Relaxed structures from a DFT study of Mn at the Σ5 (210)[001] symmetric tilt grain boundary in fcc Ir

They can include metastable forms and reference structures, such as a clean host or a free molecule. Learned potentials proposed many of the starting structures, and made any amorphous part.

A periodic cell (Ir149Mn, net moment 2.9 μB), relaxed in r2SCAN with the first 25 atoms held:
150
Lattice="9.6125 4.2988 0 0 8.5976 0 0 0 26.6006" pbc="T T T"
Ir 0 0.479 1.174
Ir 1.923 4.778 1.174
Ir 5.767 4.778 1.174
Ir 3.845 9.077 1.174
Ir 7.69 9.077 1.174
Ir 0 3.017 1.84
Ir 3.845 3.017 1.84
Ir 1.923 7.316 1.84
Ir 5.767 7.316 1.84
Ir 7.69 11.615 1.84
Ir 0 2.996 24.702
Ir 3.845 2.996 24.702
Ir 1.923 7.295 24.702
Ir 5.767 7.295 24.702
Ir 7.69 11.594 24.702
Ir 0 0.45 25.368
Ir 1.923 4.749 25.368
Ir 5.767 4.749 25.368
Ir 3.845 9.048 25.368
Ir 7.69 9.048 25.368
Ir 1.922 2.208 26.577
Ir 0 6.507 26.577
Ir 3.845 6.507 26.577
Ir 7.69 6.507 26.577
Ir 5.767 10.806 26.577
Ir 7.69 5.597 2.75
Ir 5.767 9.896 2.75
Ir 1.922 1.297 2.751
Ir 0 5.596 2.752
Ir 3.845 5.596 2.752
Ir 1.922 3.854 3.648
Ir 5.767 3.855 3.647
Ir 0 8.153 3.648
Ir 3.844 8.153 3.648
Ir 7.69 8.154 3.647
Ir 0 2.153 4.455
Ir 3.844 2.153 4.455
Ir 1.922 6.45 4.46
Ir 5.768 6.451 4.455
Ir 7.689 10.75 4.455
Ir 0 4.726 5.331
Ir 3.844 4.726 5.331
Ir 7.69 4.726 5.33
Ir 1.922 9.024 5.331
Ir 5.766 9.025 5.33
Ir 1.922 3.009 6.237
Ir 5.766 3.009 6.235
Ir 0 7.307 6.237
Ir 3.845 7.307 6.237
Ir 7.691 7.308 6.234
Ir 0 1.3 7.014
Ir 1.922 5.595 7.025
Ir 5.768 5.599 7.014
Ir 3.844 9.898 7.014
Ir 7.689 9.897 7.014
Ir 0 3.88 7.923
Ir 3.845 3.88 7.923
Ir 7.69 3.881 7.917
Ir 1.923 8.179 7.918
Ir 5.767 8.18 7.917
Ir 1.922 2.159 8.797
Ir -0.001 6.452 8.799
Ir 3.845 6.452 8.799
Ir 7.693 6.455 8.791
Ir 5.764 10.754 8.791
Ir 0.002 0.454 9.597
Ir 1.922 4.752 9.612
Ir 5.768 4.754 9.598
Ir 3.842 9.052 9.597
Ir 7.689 9.053 9.598
Ir 0.003 3.007 10.515
Ir 3.842 3.007 10.515
Ir 1.922 7.304 10.498
Ir 5.768 7.31 10.492
Ir 7.689 11.609 10.492
Ir 1.922 1.291 11.419
Ir 0.006 5.588 11.425
Ir 3.838 5.588 11.425
Ir 7.687 5.591 11.401
Ir 5.769 9.89 11.401
Ir 1.923 3.81 12.106
Ir 5.773 3.836 12.066
Ir 3.848 8.132 12.067
Ir 7.684 8.135 12.067
Ir 9.608 12.431 12.067
Ir 3.848 2.089 13.252
Ir 1.923 6.382 13.279
Ir 5.775 6.393 13.257
Ir 9.609 6.387 13.252
Ir 7.682 10.691 13.257
Ir 5.761 3.845 14.47
Mn 1.924 3.914 14.482
Ir 3.854 8.146 14.471
Ir 7.699 8.144 14.47
Ir 9.605 12.444 14.471
Ir 3.871 5.606 15.146
Ir 7.691 5.603 15.133
Ir 5.768 9.901 15.134
Ir 9.589 9.905 15.146
Ir 1.923 1.294 15.152
Ir 0.011 3.015 16.008
Ir 3.836 3.014 16.008
Ir 1.923 7.296 16.03
Ir 5.779 7.331 16.053
Ir 7.679 11.63 16.053
Ir 0.002 0.463 16.937
Ir 1.923 4.752 16.916
Ir 5.768 4.752 16.937
Ir 3.844 9.061 16.937
Ir 7.69 9.051 16.937
Ir 1.923 2.166 17.725
Ir 3.847 6.453 17.743
Ir 9.611 10.752 17.743
Ir 7.686 6.454 17.761
Ir 5.772 10.752 17.761
Ir 0.005 3.879 18.612
Ir 3.842 3.879 18.612
Ir 7.693 3.881 18.627
Ir 1.923 8.179 18.619
Ir 5.766 8.179 18.627
Ir 0.003 1.296 19.523
Ir 1.922 5.595 19.524
Ir 5.772 5.595 19.518
Ir 3.842 9.894 19.524
Ir 7.685 9.894 19.518
Ir 1.923 3.005 20.298
Ir 5.766 3.003 20.309
Ir 0.001 7.299 20.304
Ir 3.846 7.299 20.303
Ir 7.693 7.301 20.309
Ir 3.848 4.715 21.206
Ir 7.691 4.715 21.211
Ir 1.922 9.015 21.209
Ir 5.766 9.014 21.211
Ir 9.61 9.014 21.206
Ir 0.001 2.14 22.083
Ir 3.845 2.139 22.083
Ir 1.923 6.435 22.077
Ir 5.768 6.437 22.084
Ir 7.69 10.736 22.084
Ir 1.923 3.835 22.896
Ir 5.769 3.838 22.892
Ir 0 8.136 22.893
Ir 3.845 8.136 22.893
Ir 7.689 8.137 22.893
Ir 1.922 1.277 23.787
Ir 0 5.577 23.786
Ir 3.845 5.577 23.786
Ir 7.69 5.578 23.789
Ir 5.767 9.877 23.789

A periodic cell (Ir149Mn, net moment 3.4 μB), relaxed in r2SCAN with the first 25 atoms held:
150
Lattice="9.6125 4.2988 0 0 8.5976 0 0 0 26.6006" pbc="T T T"
Ir 0 0.479 1.174
Ir 1.923 4.778 1.174
Ir 5.767 4.778 1.174
Ir 3.845 9.077 1.174
Ir 7.69 9.077 1.174
Ir 0 3.017 1.84
Ir 3.845 3.017 1.84
Ir 1.923 7.316 1.84
Ir 5.767 7.316 1.84
Ir 7.69 11.615 1.84
Ir 0 2.996 24.702
Ir 3.845 2.996 24.702
Ir 1.923 7.295 24.702
Ir 5.767 7.295 24.702
Ir 7.69 11.594 24.702
Ir 0 0.45 25.368
Ir 1.923 4.749 25.368
Ir 5.767 4.749 25.368
Ir 3.845 9.048 25.368
Ir 7.69 9.048 25.368
Ir 1.922 2.208 26.577
Ir 0 6.507 26.577
Ir 3.845 6.507 26.577
Ir 7.69 6.507 26.577
Ir 5.767 10.806 26.577
Ir 1.923 1.299 2.748
Ir 0 5.597 2.748
Ir 7.69 5.597 2.748
Ir 5.767 9.897 2.748
Ir 3.845 5.596 2.752
Ir 1.922 3.858 3.641
Ir 5.768 3.857 3.642
Ir -0.001 8.156 3.642
Ir 3.845 8.155 3.643
Ir 7.69 8.156 3.642
Ir 3.845 2.154 4.449
Ir -0.001 2.156 4.451
Ir 1.922 6.455 4.451
Ir 5.768 6.455 4.451
Ir 7.69 10.754 4.451
Ir -0.001 4.73 5.325
Ir 3.844 4.728 5.329
Ir 7.69 4.73 5.325
Ir 1.921 9.029 5.326
Ir 5.767 9.029 5.326
Ir 1.921 3.015 6.225
Ir 5.769 3.015 6.225
Ir 0 7.313 6.224
Ir 3.845 7.315 6.23
Ir 7.69 7.313 6.225
Ir 0.001 1.307 7.006
Ir 1.92 5.606 7.006
Ir 5.768 5.606 7.006
Ir 3.844 9.907 7.008
Ir 7.689 9.905 7.005
Ir -0.001 3.888 7.915
Ir 3.845 3.893 7.9
Ir 7.691 3.887 7.915
Ir 1.924 8.186 7.913
Ir 5.766 8.185 7.913
Ir 1.924 2.166 8.782
Ir 0.002 6.461 8.776
Ir 3.845 6.461 8.788
Ir 7.687 6.461 8.776
Ir 5.765 10.764 8.782
Ir 1.923 4.76 9.593
Ir 5.766 4.76 9.593
Ir 9.606 4.757 9.584
Ir 3.845 9.07 9.605
Ir 7.695 9.056 9.584
Ir 3.844 3.032 10.512
Ir 1.923 7.315 10.495
Ir 5.766 7.316 10.496
Ir 9.609 7.31 10.487
Ir 7.692 11.609 10.487
Ir 1.915 1.291 11.363
Ir 3.844 5.574 11.399
Ir 7.7 5.602 11.39
Ir 5.774 9.889 11.363
Ir 9.601 9.901 11.39
Ir 1.902 3.846 12.071
Ir 5.787 3.846 12.071
Ir 3.844 8.139 12.07
Ir 7.691 8.141 12.065
Ir 9.61 12.44 12.065
Ir 0.018 2.087 13.27
Mn 3.845 2.092 13.269
Ir 1.915 6.398 13.272
Ir 5.774 6.399 13.272
Ir 7.672 10.684 13.272
Ir 1.904 3.831 14.468
Ir 5.788 3.83 14.468
Ir 3.846 8.122 14.469
Ir 7.693 8.124 14.474
Ir 9.611 12.423 14.474
Ir 3.846 5.56 15.143
Ir 1.915 1.278 15.177
Ir 7.702 5.588 15.151
Ir 5.776 9.875 15.176
Ir 9.603 9.887 15.15
Ir 3.845 3.017 16.029
Ir 1.924 7.301 16.044
Ir 5.767 7.301 16.044
Ir 9.611 7.295 16.053
Ir 7.693 11.594 16.053
Ir 1.925 4.742 16.945
Ir 5.766 4.742 16.945
Ir 3.845 9.051 16.933
Ir 9.607 4.739 16.954
Ir 7.696 9.038 16.955
Ir 1.925 2.147 17.758
Ir 0.003 6.442 17.764
Ir 3.845 6.442 17.752
Ir 7.688 6.442 17.764
Ir 5.766 10.745 17.758
Ir 0 3.869 18.625
Ir 3.846 3.875 18.641
Ir 7.692 3.869 18.626
Ir 1.925 8.167 18.628
Ir 5.767 8.167 18.628
Ir 0.001 1.286 19.533
Ir 1.92 5.585 19.533
Ir 5.769 5.585 19.533
Ir 3.845 9.886 19.53
Ir 7.689 9.884 19.533
Ir 1.921 2.994 20.314
Ir 5.77 2.993 20.314
Ir 0.001 7.292 20.314
Ir 3.846 7.293 20.309
Ir 7.691 7.292 20.314
Ir -0.001 4.708 21.215
Ir 3.845 4.707 21.211
Ir 7.69 4.707 21.215
Ir 1.922 9.007 21.214
Ir 5.767 9.007 21.214
Ir 0 2.133 22.089
Ir 3.845 2.131 22.092
Ir 1.922 6.432 22.089
Ir 5.768 6.433 22.089
Ir 7.691 10.731 22.089
Ir 1.922 3.833 22.898
Ir 5.768 3.833 22.898
Ir 0 8.132 22.897
Ir 3.845 8.131 22.895
Ir 7.69 8.132 22.898
Ir 1.922 1.276 23.791
Ir 0 5.574 23.791
Ir 3.845 5.573 23.787
Ir 7.69 5.574 23.791
Ir 5.767 9.873 23.791

A periodic cell (Ir149Mn, net moment 3.1 μB), relaxed in r2SCAN with the first 25 atoms held:
150
Lattice="9.6125 4.2988 0 0 8.5976 0 0 0 26.6006" pbc="T T T"
Ir 0 0.479 1.174
Ir 1.923 4.778 1.174
Ir 5.767 4.778 1.174
Ir 3.845 9.077 1.174
Ir 7.69 9.077 1.174
Ir 0 3.017 1.84
Ir 3.845 3.017 1.84
Ir 1.923 7.316 1.84
Ir 5.767 7.316 1.84
Ir 7.69 11.615 1.84
Ir 0 2.996 24.702
Ir 3.845 2.996 24.702
Ir 1.923 7.295 24.702
Ir 5.767 7.295 24.702
Ir 7.69 11.594 24.702
Ir 0 0.45 25.368
Ir 1.923 4.749 25.368
Ir 5.767 4.749 25.368
Ir 3.845 9.048 25.368
Ir 7.69 9.048 25.368
Ir 1.922 2.208 26.577
Ir 0 6.507 26.577
Ir 3.845 6.507 26.577
Ir 7.69 6.507 26.577
Ir 5.767 10.806 26.577
Ir 1.922 1.303 2.748
Ir 0 5.601 2.749
Ir 3.845 5.601 2.749
Ir 7.69 5.602 2.749
Ir 5.767 9.9 2.749
Ir 1.922 3.863 3.646
Ir 5.768 3.863 3.646
Ir 0 8.162 3.646
Ir 3.845 8.162 3.646
Ir 7.69 8.162 3.646
Ir 0 2.163 4.453
Ir 3.845 2.163 4.453
Ir 1.922 6.462 4.453
Ir 5.767 6.462 4.453
Ir 7.69 10.761 4.453
Ir -0.001 4.739 5.328
Ir 3.844 4.739 5.328
Ir 7.689 4.739 5.328
Ir 1.922 9.039 5.328
Ir 5.767 9.038 5.327
Ir 1.922 3.026 6.233
Ir 5.768 3.027 6.232
Ir 0 7.325 6.232
Ir 3.845 7.325 6.232
Ir 7.689 7.325 6.233
Ir -0.001 1.32 7.009
Ir 1.922 5.618 7.009
Ir 5.767 5.618 7.008
Ir 3.845 9.918 7.009
Ir 7.69 9.917 7.008
Ir 0 3.903 7.916
Ir 3.845 3.903 7.916
Ir 7.691 3.903 7.916
Ir 1.922 8.202 7.917
Ir 5.766 8.202 7.915
Ir 1.922 2.182 8.794
Ir 0.001 6.48 8.791
Ir 3.843 6.48 8.791
Ir 7.689 6.481 8.79
Ir 5.767 10.78 8.79
Ir 0 0.483 9.594
Ir 1.922 4.781 9.595
Ir 5.765 4.782 9.593
Ir 3.844 9.08 9.594
Ir 7.691 9.081 9.593
Ir 3.845 3.036 10.498
Ir 1.922 7.341 10.495
Ir 5.761 7.336 10.495
Ir 9.611 7.335 10.498
Ir 7.696 11.635 10.495
Ir 1.922 1.323 11.428
Ir 0.002 5.621 11.408
Ir 3.841 5.621 11.408
Ir 7.683 5.613 11.399
Ir 5.773 9.912 11.398
Ir 1.922 3.869 12.074
Ir 5.775 3.869 12.067
Ir 0.009 8.18 12.074
Ir 3.835 8.18 12.074
Ir 7.681 8.168 12.067
Ir 3.892 2.11 13.269
Ir 1.922 6.421 13.287
Ir 5.775 6.38 13.274
Ir 9.566 6.409 13.269
Ir 7.683 10.679 13.275
Ir 1.923 3.816 14.476
Ir 5.77 3.804 14.479
Ir 3.888 8.089 14.479
Ir 7.69 8.104 14.479
Ir 9.572 12.387 14.479
Mn 1.923 1.253 15.028
Ir 3.851 5.566 15.138
Ir 7.7 5.567 15.141
Ir 5.759 9.866 15.14
Ir 9.607 9.865 15.139
Ir 0.019 2.97 16.035
Ir 3.827 2.971 16.035
Ir 1.924 7.289 16.029
Ir 5.777 7.286 16.064
Ir 7.681 11.585 16.064
Ir 0.008 0.428 16.937
Ir 1.923 4.71 16.938
Ir 5.768 4.728 16.944
Ir 3.838 9.026 16.937
Ir 7.69 9.027 16.944
Ir 0.004 6.424 17.747
Ir 3.842 6.425 17.747
Ir 1.923 2.127 17.753
Ir 7.693 6.421 17.756
Ir 5.765 10.72 17.756
Ir 0.002 3.85 18.625
Ir 3.845 3.849 18.625
Ir 7.689 3.854 18.634
Ir 1.923 8.157 18.615
Ir 5.771 8.153 18.634
Ir 0.003 1.274 19.523
Ir 1.922 5.571 19.529
Ir 5.765 5.572 19.532
Ir 3.841 9.872 19.524
Ir 7.692 9.871 19.532
Ir 1.923 2.988 20.325
Ir 5.77 2.982 20.302
Ir 0.003 7.282 20.305
Ir 3.844 7.282 20.305
Ir 7.69 7.281 20.302
Ir 3.848 4.702 21.215
Ir 7.69 4.702 21.215
Ir 1.922 9.001 21.21
Ir 5.768 9 21.215
Ir 9.609 9.001 21.215
Ir 3.847 2.127 22.09
Ir 1.923 6.428 22.086
Ir 5.769 6.426 22.088
Ir 9.611 6.426 22.09
Ir 7.69 10.725 22.089
Ir 1.923 3.827 22.89
Ir 5.768 3.828 22.896
Ir 0 8.128 22.894
Ir 3.845 8.128 22.894
Ir 7.69 8.127 22.896
Ir 1.922 1.272 23.792
Ir 0 5.573 23.791
Ir 3.845 5.573 23.791
Ir 7.689 5.572 23.791
Ir 5.768 9.871 23.791

A periodic cell (Ir149Mn, net moment 3.1 μB), relaxed in r2SCAN with the first 25 atoms held:
150
Lattice="9.6125 4.2988 0 0 8.5976 0 0 0 26.6006" pbc="T T T"
Ir 0 0.479 1.174
Ir 1.923 4.778 1.174
Ir 5.767 4.778 1.174
Ir 3.845 9.077 1.174
Ir 7.69 9.077 1.174
Ir 0 3.017 1.84
Ir 3.845 3.017 1.84
Ir 1.923 7.316 1.84
Ir 5.767 7.316 1.84
Ir 7.69 11.615 1.84
Ir 0 2.996 24.702
Ir 3.845 2.996 24.702
Ir 1.923 7.295 24.702
Ir 5.767 7.295 24.702
Ir 7.69 11.594 24.702
Ir 0 0.45 25.368
Ir 1.923 4.749 25.368
Ir 5.767 4.749 25.368
Ir 3.845 9.048 25.368
Ir 7.69 9.048 25.368
Ir 1.922 2.208 26.577
Ir 0 6.507 26.577
Ir 3.845 6.507 26.577
Ir 7.69 6.507 26.577
Ir 5.767 10.806 26.577
Ir 1.922 1.295 2.746
Ir 0 5.596 2.748
Ir 3.845 5.596 2.748
Ir 7.689 5.596 2.747
Ir 5.768 9.895 2.747
Ir 1.922 3.851 3.648
Ir 5.767 3.852 3.643
Ir 0 8.152 3.645
Ir 3.845 8.152 3.645
Ir 7.69 8.151 3.643
Ir 3.847 2.149 4.449
Ir 9.61 6.448 4.45
Ir 1.922 6.45 4.454
Ir 5.768 6.449 4.451
Ir 7.689 10.748 4.451
Ir 3.847 4.724 5.325
Ir 7.689 4.723 5.324
Ir 1.922 9.022 5.329
Ir 5.767 9.022 5.324
Ir 9.609 9.023 5.325
Ir 1.922 3.009 6.213
Ir 5.769 3.003 6.236
Ir 0.001 7.303 6.233
Ir 3.843 7.303 6.233
Ir 7.689 7.302 6.236
Ir 0.003 1.294 7.014
Ir 1.922 5.591 7.009
Ir 5.765 5.592 7.006
Ir 3.841 9.892 7.014
Ir 7.691 9.89 7.006
Ir 0.002 3.867 7.914
Ir 3.844 3.867 7.914
Ir 7.688 3.872 7.906
Ir 1.922 8.174 7.925
Ir 5.77 8.171 7.905
Ir 1.922 2.145 8.786
Ir 0.003 6.443 8.792
Ir 3.841 6.443 8.792
Ir 7.692 6.439 8.783
Ir 5.764 10.738 8.783
Ir 0.007 0.446 9.6
Ir 1.922 4.728 9.598
Ir 5.767 4.745 9.593
Ir 3.837 9.044 9.6
Ir 7.689 9.044 9.593
Ir 0.018 2.985 10.504
Ir 3.826 2.985 10.504
Ir 1.922 7.303 10.51
Ir 5.777 7.3 10.474
Ir 7.68 11.599 10.474
Ir 3.85 5.579 11.401
Ir 7.698 5.58 11.398
Ir 5.758 9.878 11.399
Ir 9.606 9.878 11.4
Mn 1.922 1.266 11.51
Ir 1.922 3.834 12.063
Ir 5.768 3.82 12.059
Ir 3.888 8.104 12.058
Ir 7.689 8.118 12.06
Ir 9.569 12.402 12.059
Ir 3.891 2.107 13.271
Ir 1.923 6.419 13.253
Ir 5.773 6.38 13.267
Ir 9.566 6.406 13.269
Ir 7.684 10.68 13.267
Ir 1.923 3.849 14.464
Ir 5.777 3.852 14.472
Ir 0.011 8.163 14.465
Ir 3.835 8.162 14.465
Ir 7.682 8.151 14.472
Ir 1.923 1.308 15.113
Ir 0.004 5.606 15.132
Ir 3.842 5.606 15.132
Ir 7.684 5.599 15.141
Ir 5.774 9.898 15.14
Ir 3.847 3.021 16.041
Ir 1.923 7.325 16.045
Ir 5.761 7.321 16.044
Ir 9.611 7.319 16.041
Ir 7.697 11.62 16.044
Ir 0 0.464 16.944
Ir 1.923 4.762 16.941
Ir 5.766 4.763 16.944
Ir 3.845 9.062 16.944
Ir 7.692 9.062 16.944
Ir 1.922 2.163 17.745
Ir 0.001 6.461 17.749
Ir 3.844 6.461 17.749
Ir 7.69 6.462 17.749
Ir 5.768 10.761 17.749
Ir 0.001 3.884 18.624
Ir 3.846 3.884 18.624
Ir 7.691 3.884 18.625
Ir 1.923 8.183 18.623
Ir 5.767 8.183 18.625
Ir 0 1.3 19.529
Ir 1.922 5.596 19.529
Ir 5.767 5.597 19.53
Ir 3.844 9.897 19.529
Ir 7.69 9.896 19.53
Ir 1.923 3.004 20.306
Ir 5.769 3.005 20.306
Ir 0.001 7.303 20.306
Ir 3.846 7.303 20.306
Ir 7.69 7.304 20.306
Ir 0 4.717 21.212
Ir 3.845 4.717 21.212
Ir 7.689 4.717 21.212
Ir 1.922 9.016 21.212
Ir 5.767 9.016 21.212
Ir 0 2.14 22.087
Ir 3.845 2.14 22.087
Ir 1.923 6.439 22.087
Ir 5.768 6.439 22.087
Ir 7.69 10.738 22.087
Ir 1.922 3.839 22.892
Ir 5.768 3.838 22.894
Ir 0 8.137 22.893
Ir 3.845 8.137 22.893
Ir 7.69 8.137 22.894
Ir 1.922 1.28 23.79
Ir 0 5.578 23.79
Ir 3.845 5.578 23.79
Ir 7.69 5.579 23.79
Ir 5.767 9.877 23.79

A slab (Ir149Mn, net moment 3.4 μB), relaxed in r2SCAN with the first 25 atoms held:
150
Lattice="9.6125 4.2988 0 0 8.5976 0 0 0 38" pbc="T T F"
Ir 3.841 2.992 17.566
Ir 1.919 7.29 17.566
Ir 5.764 7.291 17.566
Ir 9.609 7.291 17.566
Ir 7.686 11.589 17.566
Ir 1.919 4.738 18.228
Ir 5.764 4.738 18.228
Ir 9.609 4.738 18.228
Ir 3.841 9.037 18.228
Ir 7.686 9.037 18.228
Ir 1.919 2.225 19.44
Ir 3.841 6.523 19.44
Ir 7.686 6.523 19.44
Ir 5.764 10.822 19.44
Ir 9.609 10.822 19.44
Ir 1.919 4.814 20.633
Ir 5.764 4.814 20.633
Ir 9.609 4.814 20.633
Ir 3.841 9.113 20.633
Ir 7.686 9.113 20.633
Ir 3.841 3.043 21.301
Ir 1.919 7.341 21.301
Ir 5.764 7.341 21.301
Ir 9.609 7.341 21.301
Ir 7.686 11.64 21.301
Ir 0.022 2.103 6.528
Ir 1.907 6.412 6.512
Ir 5.781 6.411 6.511
Ir 7.666 10.7 6.528
Ir 0.011 8.133 7.244
Ir 7.674 8.133 7.244
Ir 1.868 3.835 7.278
Ir 5.817 3.833 7.28
Ir 3.844 8.069 7.303
Ir 1.969 1.252 7.985
Ir 3.844 5.48 7.961
Ir 7.691 5.531 7.997
Ir 5.715 9.849 7.983
Ir 9.607 9.829 7.996
Ir 3.842 2.994 8.868
Ir 1.919 7.309 8.936
Ir 5.767 7.309 8.936
Ir 9.59 7.296 8.932
Ir 7.709 11.594 8.931
Ir 0.004 0.429 9.806
Ir 1.927 4.723 9.805
Ir 5.758 4.723 9.806
Ir 3.842 9.044 9.78
Ir 7.681 9.027 9.807
Ir 1.927 2.128 10.599
Ir 3.842 6.422 10.614
Ir 7.691 6.427 10.622
Ir 5.758 10.726 10.599
Ir 9.606 10.726 10.621
Ir 3.842 3.847 11.496
Ir 7.696 3.852 11.482
Ir 1.922 8.146 11.491
Ir 5.762 8.145 11.49
Ir 9.601 8.151 11.482
Ir 1.915 5.559 12.363
Ir 5.768 5.559 12.364
Ir 9.611 5.565 12.375
Ir 3.841 9.865 12.366
Ir 7.684 9.864 12.374
Ir 1.914 2.974 13.165
Ir 5.77 2.974 13.165
Ir -0.001 7.273 13.175
Ir 3.842 7.276 13.171
Ir 7.684 7.274 13.175
Ir 3.842 4.692 14.065
Ir 7.686 4.699 14.086
Ir 1.919 9 14.085
Ir 5.764 9 14.084
Ir 9.61 8.998 14.086
Ir 3.842 2.116 14.946
Ir 1.919 6.418 14.942
Ir 5.765 6.418 14.942
Ir 9.609 6.418 14.941
Ir 7.687 10.717 14.941
Ir 1.921 3.821 15.749
Ir 5.762 3.821 15.75
Ir 3.842 8.115 15.75
Ir 7.686 8.118 15.752
Ir 9.611 12.416 15.752
Ir 3.841 5.567 16.645
Ir 1.919 1.274 16.657
Ir 7.686 5.57 16.656
Ir 5.763 9.872 16.657
Ir 9.608 9.869 16.656
Ir 1.918 1.322 22.217
Ir 3.841 5.625 22.211
Ir 7.685 5.622 22.217
Ir 5.764 9.92 22.217
Ir 9.609 9.921 22.217
Ir 1.921 3.884 23.097
Ir 5.764 3.884 23.097
Ir 3.842 8.186 23.097
Ir 7.687 8.183 23.098
Ir 9.61 12.482 23.098
Ir 3.841 2.182 23.915
Ir 1.92 6.48 23.917
Ir 5.762 6.48 23.917
Ir 9.607 6.48 23.913
Ir 7.687 10.779 23.913
Ir 3.842 4.754 24.793
Ir 7.686 4.753 24.796
Ir 1.919 9.052 24.8
Ir 5.766 9.052 24.8
Ir 9.611 9.052 24.796
Ir 1.917 3.037 25.668
Ir 5.765 3.038 25.669
Ir 3.841 7.339 25.673
Ir 7.689 7.338 25.675
Ir 9.607 11.636 25.675
Ir 1.923 5.635 26.493
Ir 5.761 5.635 26.493
Ir 9.607 5.627 26.5
Ir 3.842 9.928 26.5
Ir 7.689 9.926 26.5
Ir 0.004 3.906 27.377
Ir 3.842 3.914 27.366
Ir 7.68 3.907 27.378
Ir 1.917 8.209 27.386
Ir 5.767 8.209 27.386
Ir 1.918 2.204 28.218
Ir 3.843 6.505 28.231
Ir 7.688 6.506 28.215
Ir 5.769 10.802 28.218
Ir 9.611 10.804 28.216
Ir 1.916 4.794 29.066
Ir 5.768 4.794 29.066
Ir 9.596 4.788 29.067
Ir 3.842 9.082 29.065
Ir 7.7 9.087 29.067
Ir 3.844 3.037 29.937
Ir 0.009 3.021 30.016
Ir 1.92 7.309 30.018
Ir 5.768 7.31 30.019
Ir 7.678 11.619 30.016
Ir 1.909 1.302 30.792
Ir 3.843 5.612 30.771
Ir 7.689 5.609 30.768
Ir 5.779 9.9 30.791
Ir 9.61 9.908 30.768
Ir 1.949 3.881 31.523
Ir 5.739 3.881 31.523
Ir 3.844 8.19 31.517
Ir 7.7 8.183 31.503
Ir 9.602 12.482 31.503
Mn 3.844 2.148 32.413
